Relaxed structures from a DFT study of randomly placed Ni vacancies in NiSi2 (Fm-3m); 2.9 per 100 lattice sites, or 9% of the Ni sites

They can include metastable forms, forms that only their symmetry keeps from distorting, and reference structures, such as a clean host or a free molecule. Many lattices were held, and may come from another functional. Learned potentials proposed many of the starting structures, and made any amorphous part.

A periodic cell (63 Ni and 138 Si atoms), relaxed in PBEsol with the lattice free:
201
Lattice="5.3523 -8.0318 8.0229 -10.739 -8.0627 -2.6822 8.0395 -8.0464 -10.7193" pbc="T T T"
Si -1.277 -14.835 -11.997
Ni 2.692 -13.456 -10.76
Ni -2.672 -13.444 -10.722
Ni 5.351 -10.748 -10.732
Si -1.277 -17.379 -9.472
Si 1.258 -17.371 -9.452
Si -1.274 -14.843 -9.47
Si 1.275 -14.838 -9.472
Si 4.08 -14.831 -9.465
Si -4.034 -14.769 -9.399
Si -1.351 -12.074 -9.404
Si 1.356 -12.087 -9.417
Si 4.005 -12.102 -9.388
Si 6.696 -12.076 -9.375
Si 4.01 -9.405 -9.401
Si 6.716 -9.388 -9.42
Ni -0.015 -18.785 -8.074
Ni -2.675 -16.107 -8.072
Ni 2.68 -16.086 -8.081
Ni -0.004 -13.434 -8.089
Ni 8.051 -10.704 -8.055
Ni 5.35 -8.054 -8.066
Ni -5.376 -13.426 -8.046
Ni 5.355 -13.446 -8.033
Ni -2.691 -10.736 -8.04
Ni 2.671 -10.736 -8.048
Si 1.4 -20.185 -6.797
Si -1.346 -17.45 -6.717
Si 1.334 -17.444 -6.736
Si 4.058 -17.362 -6.651
Si -4.025 -14.765 -6.715
Si -1.351 -14.754 -6.72
Si 1.344 -14.762 -6.732
Si 4.064 -14.834 -6.661
Si -6.721 -12.08 -6.695
Si -4.049 -12.069 -6.703
Si -1.343 -12.091 -6.721
Si 1.333 -12.094 -6.719
Si 4.014 -12.087 -6.716
Si 6.703 -12.072 -6.727
Si 9.37 -12.065 -6.711
Si -4.036 -9.394 -6.687
Si -1.36 -9.388 -6.691
Si 1.332 -9.397 -6.705
Si 4.013 -9.39 -6.712
Si 6.704 -9.387 -6.711
Si 4.023 -6.714 -6.702
Si 6.626 -14.82 -6.644
Ni 2.676 -18.782 -5.4
Ni -0.019 -16.096 -5.373
Ni -2.697 -13.408 -5.364
Ni 2.681 -13.434 -5.37
Ni 8.01 -13.421 -5.373
Ni -5.395 -10.721 -5.357
Ni -0.01 -10.745 -5.369
Ni 5.358 -10.722 -5.375
Ni 2.667 -8.049 -5.355
Ni -2.694 -8.046 -5.343
Si 4.008 -20.128 -4.067
Si 6.689 -20.14 -4.073
Si 1.333 -17.448 -4.051
Si 4.071 -17.373 -4.123
Si 6.631 -17.367 -4.121
Si 4.086 -14.831 -4.106
Si 6.616 -14.822 -4.115
Si 12.136 -14.668 -4.101
Si -9.341 -9.34 -4.104
Si -6.76 -9.309 -4.063
Si 1.336 -20.119 -4.049
Si -1.356 -17.433 -4.034
Si 9.375 -17.428 -4.04
Si -4.042 -14.754 -4.027
Si -1.349 -14.757 -4.029
Si 1.322 -14.753 -4.032
Si 9.376 -14.744 -4.035
Si -6.728 -12.068 -4.014
Si -4.044 -12.061 -4.013
Si -1.36 -12.063 -4.012
Si 1.334 -12.085 -4.024
Si 4.006 -12.071 -4.034
Si 6.699 -12.07 -4.028
Si 9.371 -12.06 -4.046
Si -4.052 -9.393 -3.997
Si -1.358 -9.397 -4.011
Si 1.299 -9.374 -4.013
Si 4.016 -9.391 -4.024
Si 6.705 -9.382 -4.042
Si 1.315 -6.705 -4.005
Si 4.009 -6.696 -4.023
Si 1.323 -4.017 -4.018
Si -3.976 -6.646 -3.927
Si -1.436 -6.629 -3.944
Ni -0.014 -18.781 -2.697
Ni 5.353 -18.759 -2.739
Ni -2.697 -16.091 -2.697
Ni 2.675 -16.101 -2.716
Ni 8.011 -16.084 -2.717
Ni -5.382 -13.417 -2.693
Ni -0.026 -13.413 -2.676
Ni 5.35 -13.421 -2.706
Ni 10.734 -13.39 -2.72
Ni -8.062 -10.7 -2.69
Ni -2.7 -10.737 -2.652
Ni 2.66 -10.72 -2.686
Ni 8.036 -10.715 -2.689
Ni -0.061 -8.028 -2.654
Ni 5.361 -8.038 -2.691
Ni 2.681 -5.366 -2.673
Ni -5.353 -8.041 -2.628
Si 1.334 -20.128 -1.364
Si 1.317 -17.427 -1.356
Si 4.011 -17.44 -1.371
Si 6.682 -17.433 -1.371
Si 1.328 -14.76 -1.352
Si 4 -14.751 -1.363
Si 6.691 -14.748 -1.355
Si 9.369 -14.736 -1.381
Si 12.071 -14.741 -1.379
Si 4.009 -12.07 -1.351
Si 6.688 -12.065 -1.361
Si 9.386 -12.062 -1.359
Si -3.962 -4.109 -1.421
Si -1.418 -4.1 -1.418
Si -1.358 -17.436 -1.342
Si -4.04 -14.749 -1.335
Si -1.375 -14.743 -1.322
Si -6.719 -12.056 -1.348
Si -4.051 -12.072 -1.321
Si -1.37 -12.079 -1.315
Si 1.311 -12.057 -1.343
Si 1.311 -9.376 -1.336
Si 4.006 -9.378 -1.348
Si 6.699 -9.376 -1.339
Si -9.325 -9.319 -1.281
Si -6.773 -9.337 -1.276
Si -3.972 -9.324 -1.254
Si -1.44 -9.303 -1.256
Si -6.792 -6.77 -1.295
Si -3.892 -6.71 -1.349
Si -1.487 -6.702 -1.334
Si 1.327 -6.703 -1.338
Si 4.012 -6.699 -1.335
Si 1.318 -4.009 -1.329
Ni -0.027 -16.089 0.001
Ni 5.338 -16.09 -0.008
Ni 2.657 -13.407 -0.022
Ni 8.032 -13.397 -0.011
Ni -5.385 -10.731 0.016
Ni -0.036 -10.715 -0.002
Ni 5.35 -10.715 -0.006
Ni 2.684 -8.046 0.015
Ni -0.045 -5.383 -0.019
Ni -2.726 -13.432 0.063
Si -1.43 -6.784 1.25
Si 1.311 -14.747 1.338
Si 3.995 -14.749 1.336
Si 6.676 -14.742 1.323
Si 1.308 -12.068 1.336
Si 4.001 -12.063 1.329
Si 6.687 -12.053 1.348
Si 9.367 -12.043 1.332
Si 1.311 -9.39 1.348
Si 6.689 -9.361 1.344
Si -3.977 -9.344 1.269
Si -1.432 -9.325 1.267
Si 1.311 -6.7 1.342
Si 4.02 -6.696 1.35
Si 1.324 -4.018 1.313
Si -1.442 -17.35 1.402
Si -1.429 -14.825 1.419
Si -6.653 -12.151 1.394
Si -4.121 -12.123 1.421
Si -1.357 -12.059 1.363
Si 4.02 -9.376 1.369
Si -4.058 -14.743 1.469
Ni -0.005 -13.422 2.689
Ni 5.331 -13.406 2.676
Ni -2.707 -10.691 2.686
Ni 2.659 -10.744 2.684
Ni 8.03 -10.695 2.689
Ni -0.05 -8.047 2.674
Ni 5.377 -8.01 2.724
Ni 2.678 -5.362 2.671
Si -4.052 -14.746 3.867
Si -4.111 -12.146 3.928
Si -1.411 -14.832 3.951
Si -1.354 -12.058 4.004
Si 1.328 -9.374 4.003
Si 4.007 -9.383 4.008
Si 1.324 -6.7 3.998
Si 1.38 -12.139 4.079
Si 3.939 -12.127 4.077
Si -1.418 -9.33 4.087
Si 6.759 -9.303 4.102
Si 4.084 -6.609 4.079
Ni -5.344 -16.075 5.307
Ni -2.733 -13.458 5.291
Ni 0.001 -10.721 5.344
Ni 5.33 -10.737 5.343
Ni 2.689 -8.009 5.345
Si 4.018 -9.382 6.688

A periodic cell (63 Ni and 138 Si atoms), relaxed in PBEsol with the lattice free:
201
Lattice="8.0267 8.0081 -5.3441 -10.758 8.0629 -2.6735 -0.0138 8.0616 13.4199" pbc="T T T"
Si -3.984 14.653 -6.606
Si -1.448 14.653 -6.611
Ni -0.035 10.727 -5.367
Si -1.451 12.121 -4.091
Si -1.457 14.655 -4.084
Si 4.006 6.683 -4.021
Si -4.125 9.306 -3.955
Si 4.013 9.327 -3.993
Si 6.684 9.325 -4.011
Si -1.389 9.395 -4.024
Si 1.3 9.375 -4.019
Si 3.991 12.047 -4.029
Si -6.666 12.127 -3.957
Si 1.299 12.053 -4.017
Si -4.068 12.186 -4.036
Si -4.071 14.597 -3.994
Si 1.294 14.717 -4.016
Ni 2.669 5.338 -2.685
Ni -0.035 8.035 -2.677
Ni -8.042 10.732 -2.665
Ni 2.663 10.702 -2.664
Ni -2.76 10.751 -2.704
Ni -0.044 13.384 -2.671
Ni -2.743 16.031 -2.683
Ni 5.37 7.963 -2.648
Si -4.112 3.949 -1.399
Si -6.661 6.79 -1.411
Si -4.12 6.788 -1.413
Si -6.669 9.314 -1.407
Si -4.123 9.33 -1.412
Si -1.388 9.406 -1.351
Si -6.673 12.148 -1.399
Si -4.128 12.135 -1.402
Si -4.144 14.661 -1.398
Si -1.355 4.023 -1.346
Si 1.348 4.004 -1.337
Si 4.084 6.592 -1.252
Si -1.372 6.688 -1.329
Si 1.324 6.683 -1.348
Si 4.015 9.343 -1.334
Si 6.681 9.345 -1.32
Si -9.406 9.4 -1.338
Si 1.316 9.359 -1.328
Si 3.986 12.04 -1.315
Si -1.395 12.051 -1.326
Si 1.306 12.051 -1.335
Si -1.381 14.735 -1.322
Si 1.283 14.732 -1.321
Si -4.065 17.407 -1.326
Si -1.409 17.394 -1.318
Ni -2.698 2.668 -0.01
Ni -0.015 5.348 0.006
Ni -5.373 5.377 -0.038
Ni -8.071 8.043 -0.013
Ni 2.676 8.004 -0.001
Ni -2.724 8.054 -0.015
Ni -5.402 10.726 -0.021
Ni -0.024 10.71 0.01
Ni 5.337 10.709 0.018
Ni -8.074 13.421 0.01
Ni -2.731 13.406 0.024
Ni 2.644 13.398 0.022
Ni -5.411 16.066 -0.006
Ni -0.046 16.082 0.034
Ni -2.734 18.762 0.04
Si -1.36 4.016 1.338
Si 1.351 4.005 1.339
Si 4.079 6.614 1.276
Si -4.053 6.704 1.331
Si -1.36 6.705 1.332
Si -9.417 9.385 1.335
Si -6.745 9.399 1.336
Si -4.049 9.404 1.337
Si 1.333 9.366 1.348
Si -9.424 12.078 1.347
Si -6.739 12.073 1.349
Si -1.374 12.064 1.348
Si 1.325 6.691 1.356
Si -1.377 9.382 1.352
Si 3.995 9.357 1.359
Si 3.999 12.047 1.359
Si 6.675 12.036 1.37
Si -4.066 12.067 1.352
Si 1.305 12.053 1.366
Si -1.402 14.747 1.374
Si 3.983 14.735 1.386
Si -6.752 14.764 1.379
Si -4.062 14.753 1.363
Si 1.309 14.752 1.373
Si -4.09 17.419 1.382
Si -1.383 17.429 1.388
Si 1.294 17.422 1.384
Si -1.383 20.111 1.387
Ni -0.008 2.686 2.672
Ni -2.7 5.368 2.68
Ni -0.018 8.042 2.695
Ni -5.39 8.061 2.693
Ni -8.088 10.735 2.698
Ni -2.71 10.732 2.705
Ni 2.657 10.714 2.693
Ni -5.404 13.425 2.725
Ni -0.035 13.405 2.704
Ni 5.337 13.381 2.718
Ni -2.743 16.099 2.733
Ni 2.643 16.092 2.738
Ni -0.032 18.768 2.734
Ni -2.743 21.455 2.711
Ni -5.437 18.745 2.765
Si -1.347 4.024 4.019
Si -4.037 6.719 4.023
Si -1.363 6.705 4.036
Si 1.349 6.71 4.045
Si -6.729 9.412 4.037
Si -4.055 9.399 4.043
Si -1.351 9.392 4.043
Si 4.01 9.363 4.036
Si -9.416 12.098 4.041
Si -6.746 12.085 4.044
Si -4.048 12.089 4.042
Si -1.372 14.762 4.046
Si 1.322 9.384 4.064
Si 3.995 12.041 4.075
Si 6.669 12.029 4.077
Si -1.377 12.079 4.058
Si 1.317 12.062 4.051
Si 1.303 14.74 4.069
Si 3.992 14.73 4.064
Si 6.672 14.741 4.059
Si -6.664 14.848 4.118
Si -4.134 14.823 4.116
Si -4.137 17.37 4.142
Si -1.394 17.444 4.069
Si 1.371 17.503 4.13
Si -4.078 20.111 4.07
Si -1.387 20.116 4.066
Si -6.756 17.438 4.2
Ni -0.009 5.362 5.366
Ni -2.702 8.054 5.379
Ni 2.687 8.06 5.419
Ni -5.391 10.746 5.38
Ni -0.022 10.736 5.407
Ni -8.066 13.435 5.38
Ni -2.727 13.442 5.392
Ni 2.657 13.375 5.42
Ni -0.019 16.11 5.395
Ni 5.317 16.081 5.404
Ni -2.74 18.789 5.414
Ni -0.04 21.461 5.404
Ni -2.736 24.109 5.399
Si -6.742 17.493 6.607
Si -1.341 6.716 6.718
Si 1.327 6.71 6.722
Si -4.041 9.406 6.722
Si -1.369 9.398 6.737
Si -6.732 12.117 6.737
Si -4.056 12.107 6.748
Si -1.38 12.085 6.734
Si 1.303 14.749 6.725
Si 6.666 14.724 6.744
Si -9.414 14.784 6.725
Si -6.666 14.834 6.664
Si -4.139 14.831 6.665
Si -1.374 14.764 6.741
Si -4.141 17.389 6.674
Si -1.397 17.439 6.736
Si 1.356 17.507 6.668
Si 3.913 17.487 6.657
Si 1.355 20.041 6.66
Si 1.408 9.469 6.795
Si 1.382 11.999 6.805
Si 3.931 11.979 6.812
Si 3.997 14.732 6.754
Si -3.994 20.179 6.819
Si -1.46 20.192 6.802
Ni 2.639 16.118 8.05
Ni -8.039 16.152 8.02
Ni -0.009 8.069 8.061
Ni -2.736 10.741 8.083
Ni -0.015 13.405 8.074
Ni 5.338 13.381 8.086
Ni -5.405 13.455 8.099
Ni -2.751 16.088 8.064
Ni -5.407 18.784 8.077
Si 1.398 9.474 9.335
Si 1.393 11.999 9.337
Si -1.356 9.4 9.401
Si 3.923 11.977 9.351
Si -1.378 12.089 9.413
Si -1.396 14.746 9.397
Si -9.393 14.79 9.378
Si 1.312 14.759 9.41
Si -4.117 9.481 9.483
Si -6.671 12.036 9.475
Si -4.122 12.032 9.458
Si -4.123 14.841 9.476
Si -6.69 14.86 9.465
Si -6.676 17.39 9.479
Ni -0.001 10.739 10.735
Ni -2.753 13.421 10.755
Si -1.349 9.39 12.082
Si 1.348 9.394 12.066

A periodic cell (63 Ni and 138 Si atoms), relaxed in PBEsol with the lattice free:
201
Lattice="-2.6827 -13.3681 0.0241 -10.7552 2.6929 -8.031 5.3965 -2.6558 -13.3978" pbc="T T T"
Si -6.709 -12.01 -20.084
Si -6.713 -9.323 -20.073
Si -6.719 -6.641 -20.088
Si -6.73 -3.94 -20.105
Si -4.024 -1.303 -20.101
Ni -8.086 -10.674 -18.761
Ni -5.362 -13.337 -18.722
Ni -5.363 -7.981 -18.742
Ni -5.338 -2.643 -18.724
Si -9.412 -12.011 -17.4
Si -6.711 -11.994 -17.398
Si -6.705 -9.345 -17.41
Si -4.011 -9.322 -17.394
Si -4.008 -6.659 -17.398
Si -6.707 -6.631 -17.401
Si -1.305 -6.635 -17.389
Si -6.698 -3.982 -17.401
Si -3.987 -3.968 -17.394
Si -1.311 -3.977 -17.391
Si -6.719 -1.304 -17.424
Si -3.993 -1.311 -17.392
Si -3.942 -12.081 -17.325
Si -1.261 -1.223 -17.334
Ni -5.341 -10.679 -16.059
Ni -8.035 -7.991 -16.061
Ni -2.65 -7.976 -16.066
Ni -8.061 -2.645 -16.088
Ni -5.383 0.028 -16.08
Ni 0.022 -10.647 -16.049
Ni -5.327 -5.311 -16.05
Ni 0.034 -5.29 -16.05
Ni -2.629 -2.632 -16.033
Si -1.432 -14.787 -14.817
Si -3.937 -12.069 -14.777
Si -1.408 -12.05 -14.786
Si -9.398 -12.003 -14.706
Si -6.685 -12.019 -14.716
Si 1.334 -12.045 -14.727
Si -9.385 -9.331 -14.717
Si -6.688 -9.333 -14.708
Si -4.008 -9.334 -14.713
Si -1.323 -9.327 -14.697
Si 1.358 -9.314 -14.699
Si -6.687 -6.657 -14.712
Si -3.984 -6.652 -14.694
Si 1.361 -6.658 -14.711
Si -9.41 -6.647 -14.749
Si -1.306 -6.641 -14.714
Si -6.71 -3.983 -14.738
Si -3.969 -3.988 -14.692
Si 1.367 -3.831 -14.723
Si -6.718 -1.313 -14.73
Si -4.015 -1.309 -14.736
Si -1.177 -1.301 -14.73
Si -1.239 -3.914 -14.624
Ni -0.08 -13.435 -13.474
Ni -5.311 -13.37 -13.393
Ni -8.039 -10.679 -13.369
Ni 2.688 -10.693 -13.389
Ni -2.669 -10.649 -13.36
Ni -5.335 -7.99 -13.357
Ni -8.058 -5.322 -13.391
Ni 2.677 -5.259 -13.42
Ni -5.371 -2.649 -13.392
Ni -8.066 0.026 -13.378
Ni 0.001 -7.982 -13.339
Ni -2.612 -5.328 -13.323
Si 1.319 -14.711 -12.083
Si -1.336 -12.044 -12.063
Si 1.305 -12.049 -12.09
Si 1.226 -3.99 -12.066
Si 4.058 -3.99 -12.054
Si -1.257 -1.406 -12.139
Si 1.277 -1.403 -12.127
Si -3.993 -1.324 -12.059
Si -9.399 -12.014 -12.024
Si -6.674 -12.02 -12.041
Si -4.014 -12.01 -12.03
Si -9.407 -9.345 -12.038
Si -6.699 -9.333 -12.029
Si -3.953 -9.281 -11.968
Si -1.402 -9.258 -11.966
Si 1.354 -9.338 -12.04
Si -9.395 -6.655 -12.038
Si -6.709 -6.666 -12.04
Si -3.926 -6.731 -11.959
Si 1.298 -6.559 -11.988
Si -9.399 -3.983 -12.047
Si -6.703 -3.988 -12.043
Si -4.02 -3.999 -12.041
Si -1.188 -3.985 -12.039
Si -6.712 -1.316 -12.047
Si -9.463 -1.245 -11.977
Si -1.338 -6.683 -11.896
Ni -2.679 -13.367 -10.691
Ni -10.752 -10.69 -10.69
Ni -5.354 -10.663 -10.683
Ni -0.003 -10.695 -10.719
Ni -8.075 -8.005 -10.694
Ni 2.705 -7.977 -10.72
Ni -10.753 -5.337 -10.705
Ni -5.368 -5.339 -10.698
Ni -2.64 -2.658 -10.727
Ni 2.666 -2.681 -10.723
Ni -8.061 -2.646 -10.703
Ni -5.338 0.016 -10.716
Si -1.32 -6.651 -9.49
Si -1.262 -4.079 -9.456
Si 1.293 -4.071 -9.452
Si -4.026 -12.027 -9.359
Si -1.332 -12.016 -9.364
Si 1.35 -12.012 -9.364
Si -12.106 -9.342 -9.359
Si -3.943 -9.269 -9.424
Si -1.411 -9.281 -9.43
Si 1.361 -9.345 -9.38
Si -9.407 -6.662 -9.361
Si -6.702 -6.669 -9.354
Si -3.945 -6.745 -9.427
Si 1.281 -6.596 -9.447
Si -9.407 -3.983 -9.362
Si -6.709 -3.991 -9.355
Si -4.007 -3.989 -9.372
Si -6.711 -1.317 -9.365
Si -4.008 -1.335 -9.378
Si -1.336 -1.321 -9.374
Si 1.355 -1.327 -9.389
Si -9.477 -1.248 -9.439
Si -9.49 1.276 -9.442
Si -6.725 1.348 -9.374
Si -6.704 -12.006 -9.34
Si -9.412 -9.345 -9.347
Si -6.714 -9.343 -9.35
Ni -0.008 -7.989 -8.077
Ni -2.659 -5.344 -8.062
Ni 0.012 -2.677 -8.066
Ni 0.008 -13.357 -8.017
Ni -8.065 -10.679 -8.015
Ni -2.687 -10.685 -8.021
Ni -10.757 -8 -8.017
Ni -5.357 -8.014 -8.02
Ni -8.066 -5.333 -8.016
Ni -10.771 -2.63 -8.044
Ni -5.354 -2.645 -8.013
Ni -8.068 0.014 -8.035
Ni -2.686 0.012 -8.038
Si -6.717 -12.02 -6.661
Si -1.348 -12.031 -6.667
Si -6.704 -9.353 -6.661
Si -4.04 -9.362 -6.661
Si -9.415 -9.342 -6.665
Si -1.329 -9.336 -6.702
Si -9.407 -6.678 -6.665
Si -6.711 -6.675 -6.673
Si -4.011 -6.665 -6.695
Si -1.335 -6.67 -6.687
Si 1.349 -6.667 -6.705
Si -9.417 -3.978 -6.69
Si -6.711 -3.994 -6.682
Si -4.002 -4.001 -6.685
Si -1.331 -3.995 -6.696
Si 1.356 -4.002 -6.704
Si -9.412 -1.323 -6.688
Si -6.711 -1.309 -6.666
Si -1.339 -1.341 -6.705
Si 1.345 -1.335 -6.694
Si -6.719 1.351 -6.675
Si -4.032 -12.02 -6.649
Si -4.017 -1.31 -6.65
Ni 0.018 -10.683 -5.353
Ni -2.699 -13.384 -5.304
Ni -5.396 -10.702 -5.284
Ni -8.058 -8.022 -5.318
Ni -2.679 -8.01 -5.334
Ni -5.364 -5.327 -5.335
Ni 0.012 -5.324 -5.329
Ni -8.058 -2.662 -5.34
Ni -2.66 -2.654 -5.318
Ni -5.359 0.038 -5.306
Si -1.337 -12.028 -4.003
Si -1.345 -9.36 -4.012
Si -4.03 -9.345 -3.995
Si -6.713 -6.676 -3.997
Si -4.025 -6.673 -4.005
Si -1.336 -6.662 -4.006
Si -4.02 -3.979 -3.99
Si 1.27 -1.411 -3.953
Si -4.114 -12.115 -3.922
Si -6.794 -9.42 -3.911
Si -1.262 -3.93 -3.938
Si -3.938 -1.252 -3.93
Si -1.34 -1.33 -3.884
Si -6.699 -12.023 -3.845
Ni -2.682 -10.69 -2.67
Ni -2.679 -5.337 -2.661
Si -1.365 -1.327 -1.466
Si -4.102 -12.117 -1.401
Si -1.287 -3.901 -1.394
Si -1.347 -9.357 -1.329
Si -1.35 -6.683 -1.332
Ni -0.001 -0.024 -0.04
